Relaxed structures: amorphous Si95Mg5 oxynitride with 17% N

A learned potential made each cell by melting and quenching, and DFT then relaxed it at 0 K.

A cell of the glass, with its volume free (Mg2N10O51Si32), relaxed in r2SCAN+rVV10:
95
Lattice="10.9018 0 0 0 10.9018 0 0 0 10.9018" pbc="T T T"
O 0.69 0.001 0.024
Si 10.015 7.559 0.003
O 7.31 2.22 0.215
N 0.626 2.729 0.231
O 8.593 6.783 0.154
O 2.929 1.427 0.643
Si 1.356 1.236 0.873
O 4.899 3.209 0.96
O 5.173 10.893 0.977
Si 6.465 3.205 1.33
O 9.959 5.087 1.275
O 2.079 6.992 1.269
Si 0.077 3.865 1.396
Si 8.402 5.703 1.41
N 7.249 4.583 1.54
O 10.557 8.002 1.483
Mg 8.567 1.403 1.765
O 7.607 10.547 1.967
O 1.446 4.443 2.071
Si 6.139 0.233 2.248
O 10.076 2.784 2.263
Si 2.059 5.892 2.467
N 1.231 0.942 2.591
N 6.478 1.959 2.671
O 8.297 6.737 2.729
Si 0.338 7.991 2.935
O 3.551 5.77 3.055
O 1.384 9.19 3.096
Si 10.75 1.697 3.284
O 9.498 0.708 3.391
O 0.956 6.596 3.458
Mg 8.676 9.94 3.456
O 5.555 10.414 3.541
Si 1.753 10.607 3.763
O 9.951 8.312 3.94
O 4.389 8.093 4.031
Si 8.615 7.333 4.171
Si 6.227 2.498 4.29
Si 4.211 6.506 4.35
O 3.222 10.441 4.471
O 0.217 2.548 4.596
O 7.202 3.772 4.601
Si 4.636 9.587 4.571
O 5.699 5.923 4.663
O 7.703 8.68 4.679
O 4.704 2.881 4.896
O 0.699 0.012 4.985
Si 7.001 5.205 5.318
N 8.465 6.17 5.352
O 6.4 1.396 5.538
O 3.133 6.294 5.503
Si 0.37 1.43 5.752
O 5.597 9.507 5.931
Si 7.159 9.152 6.219
Si 5.1 2.103 6.33
O 9.841 1.388 6.46
O 1.664 1.789 6.564
O 8.054 10.404 6.74
O 4.027 1.191 7.092
N 6.938 5.321 7.066
Si 8.249 6.437 7.073
Si 2.994 6.548 7.113
O 7.62 7.952 7.221
O 5.662 3.113 7.433
Si 9.004 0.553 7.531
O 1.385 6.223 7.502
N 3.443 8.043 7.566
Si 2.523 1.06 7.715
N 3.96 5.235 7.748
Si 5.595 4.671 7.875
O 9.593 6.152 7.951
O 2.288 10.434 8.065
O 8.176 1.599 8.485
Si 0.218 5.866 8.547
O 10.138 10.79 8.501
Si 3.108 9.148 8.697
O 0.465 4.267 8.904
O 1.845 1.846 8.965
O 5.529 4.756 9.541
Si 3.893 5.067 9.456
O 4.414 9.796 9.479
Si 1.434 3.232 9.691
O 4.747 1.531 9.811
O 6.777 10.815 9.823
Si 7.778 1.156 9.987
N 0.376 6.726 10.048
O 2.184 8.717 10.025
N 3.019 3.762 10.097
O 3.249 6.382 10.074
Si 10.26 10.516 10.097
Si 5.208 0.017 10.243
O 9.758 9.005 10.229
Si 1.971 7.224 10.567
O 9.146 0.65 10.771
Si 3.909 2.5 10.822

A cell of the glass, with its volume free (Mg2N12O54Si35), relaxed in r2SCAN+rVV10:
103
Lattice="10.9804 0 0 0 10.9804 0 0 0 10.9804" pbc="T T T"
N 2.057 2.567 0.304
Si 1.041 9.749 0.286
N 10.229 1.82 0.505
Si 8.719 2.679 0.624
Si 2.853 4.052 0.554
O 1.74 5.214 0.586
Si 8.793 5.839 0.599
O 10.381 6.032 0.646
O 1.395 0.15 1.105
Si 7.172 8.354 1.074
O 8.648 4.248 1.157
Si 6.635 0.303 1.308
Si 0.861 1.742 1.286
O 0.985 8.516 1.31
O 7.574 9.979 1.363
O 8.159 7.017 1.535
N 7.433 1.879 1.612
O 3.941 4.325 1.745
O 6.192 8.208 2.434
O 5.45 0.209 2.459
N 0.806 2.404 2.797
Si 1.395 8.523 2.846
O 9.692 0.486 2.852
O 6.351 4.308 2.867
O 3.467 2.043 3.045
Si 7.115 2.835 2.987
Si 4.748 4.741 3.062
O 2.871 9.197 3.051
O 1.447 6.976 3.248
O 4.768 6.299 3.415
Si 4.631 1.036 3.533
Mg 10.032 2.172 3.647
O 2.109 4.467 3.622
Si 2.118 2.814 3.709
O 0.308 9.344 3.704
Si 5.713 7.563 3.801
O 8.403 3.239 3.89
Si 10.215 10.507 3.967
O 5.959 2.107 4.07
Si 1.484 5.764 4.276
O 4.3 3.963 4.441
Si 3.498 9.458 4.528
Mg 7.801 5.036 4.612
O 8.901 9.74 4.573
O 10.911 5.445 4.739
O 4.854 8.588 4.703
N 3.885 0.125 4.783
O 6.916 7.026 4.866
O 10.922 0.656 5.062
N 2.056 2.333 5.36
Si 5.36 3.251 5.429
O 2.291 6.302 5.607
O 2.348 8.963 5.551
N 6.404 4.409 5.937
O 6.77 10.894 5.884
Si 3.259 1.227 5.988
Si 8.188 10.084 5.956
O 8.866 6.168 6.097
Si 0.82 1.425 6.221
Si 10.5 6.02 6.214
N 4.814 1.963 6.434
Si 7.572 7.219 6.433
Si 1.831 7.679 6.376
O 0.191 7.484 6.453
O 8.016 8.704 6.733
O 9.248 10.956 6.769
O 2.073 0.545 6.941
Si 6.169 0.933 7.016
O 0.072 4.915 7.245
N 10.605 2.244 7.29
Si 6.135 5.117 7.448
N 7.531 1.846 7.588
Si 9.164 1.283 7.68
N 6.737 6.704 7.78
O 2.42 7.917 7.825
O 4.565 5.141 7.929
O 5.51 0.089 8.243
Si 0.351 3.627 8.197
O 7.114 4.316 8.445
O 1.871 3.05 8.464
Si 7.11 2.833 8.942
O 9.249 0.675 9.166
O 5.646 2.405 9.44
Si 2.204 7.713 9.404
O 0.857 0.945 9.539
O 3.466 1.045 9.53
Si 4.348 5.529 9.512
Si 5.061 0.899 9.597
O 0.893 6.769 9.596
Si 6.934 6.858 9.62
Si 2.135 1.94 9.683
O 10.939 4.258 9.671
O 3.489 6.857 9.854
O 8.318 6.029 10.046
O 8.189 2.74 10.099
O 5.791 5.777 10.145
O 2.051 9.168 10.113
O 3.687 4.223 10.167
Si 10.4 0.619 10.253
N 6.777 8.257 10.463
Si 0.498 5.543 10.582
O 10.534 10.041 10.688
O 5.747 0.318 10.924

A cell of the glass, with its volume free (MgN10O52Si33), relaxed in r2SCAN+rVV10:
96
Lattice="10.7678 0 0 0 10.7678 0 0 0 10.7678" pbc="T T T"
O 2.165 3.64 0.021
Si 0.286 0.952 0.332
Si 6.001 2.157 0.429
Si 5.783 9.877 0.381
O 7.555 1.868 0.809
O 10.11 2.133 0.929
O 7.19 9.491 1.149
O 3.08 5.731 1.22
Mg 2.706 2.242 1.393
O 7.863 4.742 1.426
N 4.768 2.258 1.523
O 4.576 9.752 1.52
O 1.279 0.63 1.65
Si 8.772 1.741 1.801
O 9.424 6.869 2.086
O 0.18 9.132 2.215
O 9.112 0.202 2.285
O 1.273 6.838 2.541
Si 7.819 10.003 2.547
Si 8.479 5.66 2.605
Si 2.825 6.437 2.662
O 3.916 7.629 2.807
Si 10.688 7.629 2.776
Si 1.011 10.353 2.894
O 6.757 0.336 3.043
Si 4.053 9.229 2.98
O 8.402 2.547 3.125
Si 4.45 2.794 3.081
O 2.861 2.965 3.132
O 5.326 4.162 3.339
O 7.158 6.114 3.448
O 9.398 4.8 3.65
O 8.088 8.821 3.628
N 2.515 9.787 3.56
O 2.915 5.689 4.09
O 5.006 9.738 4.214
Si 5.804 0.407 4.328
O 4.879 1.707 4.271
Si 6.278 5.027 4.283
Si 8.759 3.481 4.376
O 10.373 7.8 4.364
N 0.527 0.121 4.474
Si 8.951 8.345 4.941
O 9.872 2.645 5.191
N 7.33 4.012 5.209
Si 1.921 10.048 5.157
O 5.284 5.772 5.321
Si 0.09 1.411 5.535
Si 3.702 5.45 5.465
O 6.81 0.524 5.581
O 1.577 2.061 5.709
O 9.095 9.67 5.804
O 3.357 3.907 5.894
O 8.433 7.167 5.932
Si 2.169 3.186 6.647
O 3.203 6.308 6.727
N 2.219 9.627 6.652
O 10.332 0.813 6.947
Si 7.04 3.967 6.918
Si 6.916 1.029 7.109
Si 9.328 10.341 7.238
O 7.573 2.493 7.321
Si 8.571 6.637 7.463
O 5.414 0.961 7.627
O 5.541 4.096 7.588
O 7.883 5.174 7.569
O 7.929 0.043 7.878
O 10.091 6.44 8.04
N 1.495 3.434 8.073
O 5.415 6.939 8.093
Si 3.843 6.583 8.196
O 9.927 9.256 8.217
Si 2.541 9.367 8.281
O 7.795 7.673 8.456
O 3.095 7.895 8.699
O 3.526 10.512 8.864
Si 4.62 0.888 9.03
Si 4.907 3.924 9.108
N 3.91 2.464 9.196
N 3.738 5.265 9.332
Si 6.408 7.456 9.264
Si 2.197 2.729 9.376
O 1.369 9.416 9.407
Si 10.282 6.246 9.666
Si 10.59 9.18 9.672
O 5.74 8.734 9.985
O 1.414 1.446 10.052
O 9.058 5.232 10.084
O 1.043 5.826 10.082
N 6.266 3.669 10.198
N 5.665 0.629 10.342
O 10.17 7.759 10.319
O 6.667 6.302 10.372
Si 7.484 4.918 10.621
Si 2.492 5.239 10.557
O 10.175 10.484 10.568

A cell of the glass, with its volume free (Mg2N10O51Si32), relaxed in r2SCAN+rVV10:
95
Lattice="10.6387 0 0 0 10.6387 0 0 0 10.6387" pbc="T T T"
Si 3.592 4.568 0.027
Si 6.504 8.68 0.121
O 6.657 7.134 0.426
Si 6.454 5.538 0.515
Si 10.03 10.007 0.464
O 8.981 3.253 0.633
N 9.799 5.666 0.552
O 1.496 7.148 0.596
O 2.196 1.744 0.696
O 4.911 5.204 0.685
O 0.979 10.161 0.658
Si 8.26 1.827 0.755
Si 1.438 3.194 0.81
O 5.056 1.19 0.925
N 9.563 8.492 0.911
Si 4.655 10.242 0.973
Si 10.488 7.177 1.104
O 9.172 0.58 1.176
N 2.481 4.422 1.259
Si 1.999 0.361 1.564
Si 8.908 4.583 1.55
O 6.28 9.571 1.602
N 7.254 4.865 1.863
N 3.332 10.051 1.913
O 7.268 2.007 2.005
O 0.345 2.916 1.976
Si 5.707 1.817 2.283
Mg 2.248 6.167 2.347
O 5.174 3.285 2.707
O 0.3 6.773 2.725
O 1.269 0.721 3.002
O 9.452 4.665 3.09
Si 6.179 4.532 3.192
Si 0.271 1.957 3.258
O 5.553 6.026 3.303
O 5.679 0.644 3.423
Si 6.365 9.789 3.39
O 9.416 1.465 3.59
O 3.182 7.306 3.675
Si 9.941 6.038 3.803
Mg 3.468 9.31 3.816
O 5.362 8.715 3.934
O 8.615 6.937 4.074
N 7.928 9.777 4.133
Si 4.437 6.56 4.37
O 0.688 2.874 4.515
Si 8.653 0.617 4.721
O 3.773 5.082 4.742
N 6.294 3.95 4.933
Si 8.459 8.312 4.941
O 3.406 2.657 4.999
O 0.165 5.505 5.073
O 7.529 1.605 5.348
O 3.021 10.407 5.313
Si 4.575 3.835 5.398
O 10.05 8.528 5.354
Si 0.054 3.942 5.544
O 9.1 3.704 5.762
O 5.049 6.907 5.831
O 9.769 0.348 5.885
Si 7.554 3.142 5.864
O 7.386 8.061 6.136
Si 2.616 2.932 6.41
Si 10.369 9.618 6.534
O 1.193 3.665 6.713
Si 2.701 10.524 6.829
Si 6.236 7.177 6.871
N 4.072 3.712 7.078
O 1.198 9.936 7.121
O 7.043 5.861 7.402
O 2.784 1.584 7.455
N 7.271 3.174 7.584
O 9.377 9.017 7.667
O 3.828 9.954 7.821
O 7.698 0.396 7.863
O 5.445 7.857 8.133
Si 4.179 2.582 8.321
O 5.36 1.514 8.409
Si 7.64 4.687 8.35
Si 6.981 1.717 8.466
O 9.245 4.743 8.593
Si 8.573 9.945 8.702
Si 4.231 8.74 8.791
O 0.675 6.198 9.011
O 2.759 8.072 9.027
O 3.163 5.686 9.574
O 9.77 10.557 9.564
Si 10.409 5 9.699
Si 2.019 6.806 9.688
O 7.567 9.148 9.674
O 3.865 3.212 9.752
O 6.934 4.808 9.793
O 7.43 1.71 10.012
O 0.675 3.665 10.035
N 4.954 9.253 10.256

A cell of the glass, with its volume free (Mg2N12O54Si35), relaxed in r2SCAN+rVV10:
103
Lattice="11.3573 0 0 0 11.3573 0 0 0 11.3573" pbc="T T T"
O 7.973 0.925 0.11
O 4.773 7.849 0.112
O 1.63 9.233 0.126
N 5.975 10.29 0.062
N 2.763 0.377 0.225
Si 8.316 2.516 0.353
O 0.322 6.995 0.459
Si 1.321 8.031 1.152
O 4.731 0.629 1.546
O 2.706 7.304 1.635
Si 4.266 7.673 1.635
Si 3.108 0.701 1.893
O 8.685 2.822 1.892
Mg 5.967 10.517 2.067
O 6.758 4.439 2.231
O 5.305 6.686 2.333
O 0.642 8.689 2.443
O 4.42 9.111 2.49
O 4.16 4.431 2.686
N 2.548 2.057 2.837
O 7.607 10.892 2.766
Si 5.554 5.218 2.937
Si 8.002 3.764 3.024
N 2.656 10.958 3.213
O 9.539 9.114 3.282
O 8.982 4.978 3.486
Si 3.568 3.224 3.593
Si 10.964 8.448 3.635
Si 3.547 9.646 3.847
O 10.892 6.829 3.892
Si 8.542 10.276 3.861
Si 1.968 0.956 4.073
O 4.909 2.433 4.087
O 7.514 2.846 4.28
O 0.404 0.939 4.452
O 6.149 5.307 4.476
Si 9.723 5.921 4.567
O 2.666 8.499 4.582
O 9.372 0.078 4.66
O 2.732 3.996 4.751
O 4.781 10.07 4.848
O 0.132 9.293 4.911
Si 6.207 2.222 5.028
N 7.532 9.508 5.046
O 4.349 6.827 5.059
O 6.471 0.652 5.312
O 8.844 7.083 5.274
O 2.761 1.288 5.437
Si 10.522 0.762 5.521
Si 6.206 10.455 5.566
O 10.201 4.875 5.697
Si 5.643 6.176 5.75
Si 3.059 7.429 5.795
Si 7.913 8.155 6.013
O 10.109 2.237 6.082
Si 2.304 4.377 6.267
O 6.543 7.372 6.302
N 2.088 6.081 6.415
Si 0.461 9.779 6.394
O 5.896 2.893 6.451
O 1.981 10.384 6.511
Si 10.686 3.652 6.585
O 0.91 3.657 6.658
Si 2.677 0.536 6.868
N 10.929 11.144 6.899
O 5.293 5.329 7.043
O 6.13 10.026 7.167
O 3.393 3.672 7.268
O 11.351 8.533 7.333
N 3.196 8.104 7.358
O 4.067 0.264 7.506
Si 5.003 3.793 7.451
N 8.492 8.714 7.599
O 1.592 1.311 7.813
O 9.846 6.444 7.794
Si 2.103 6.967 7.936
Mg 4.161 9.769 7.932
Si 10.004 8.028 8.143
O 10.085 3.8 8.184
Si 0.344 0.431 8.338
Si 7.178 9.522 8.357
O 7.957 2.35 8.858
Si 9.35 5.345 8.892
O 10.54 1.312 8.989
O 5.499 3.53 8.952
N 7.782 5.061 9.047
Si 9.527 2.509 9.21
O 6.058 8.657 9.225
N 1.405 6.679 9.329
O 7.618 10.776 9.286
O 1.032 10.772 9.445
Si 7.032 3.672 9.484
O 10.397 8.097 9.714
N 3.814 10.072 10.036
O 10.355 5.538 10.15
Si 0.023 6.81 10.228
O 5.525 1.047 10.273
Si 5.161 9.087 10.527
Si 6.895 0.149 10.56
Si 2.182 10.436 10.581
O 9.63 2.864 10.785
O 7.066 3.345 11.1
Si 4.485 0.12 11.162
